Relaxed structures: Fm-3m Au(100) on Im-3m V(100)

1 cell of Au(100) on 1 of V(100), with [01-1] along [001]; the film is strained by +2.5% and +2.5% in the plane and −4.6% along its normal. The learned potential PET-MAD placed the film on the substrate, for up to three pairs of terminations. DFT then relaxed up to 6 Å on each side of the interface, with the rest of the substrate held and the rest of the film rigid, and the same atoms of each slab alone.

The interface (Au6V8), relaxed in r2SCAN+rVV10:
14
Lattice="2.9789 0 0 0 2.9789 0 0 0 35.84" pbc="T T F"
V 1.486 1.482 7.042
V 2.978 2.973 8.378
V 1.489 1.487 9.877
V 0 2.977 11.402
V 1.49 1.494 12.834
V 0.001 0.018 14.376
V 1.489 1.524 15.839
V 2.974 0.065 17.2
Au 1.486 1.553 18.919
Au 2.976 0.065 20.927
Au 1.486 1.555 22.914
Au 2.975 0.066 24.879
Au 1.486 1.551 26.862
Au 0 0.063 28.804

The strained slab of Fm-3m Au(100) alone (Au6), relaxed in r2SCAN+rVV10:
6
Lattice="2.9789 0 0 0 2.9789 0 0 0 23.04" pbc="T T F"
Au 1.487 1.556 6.719
Au 2.977 0.066 8.612
Au 1.487 1.556 10.563
Au 2.976 0.067 12.507
Au 1.487 1.553 14.489
Au 0.001 0.064 16.432
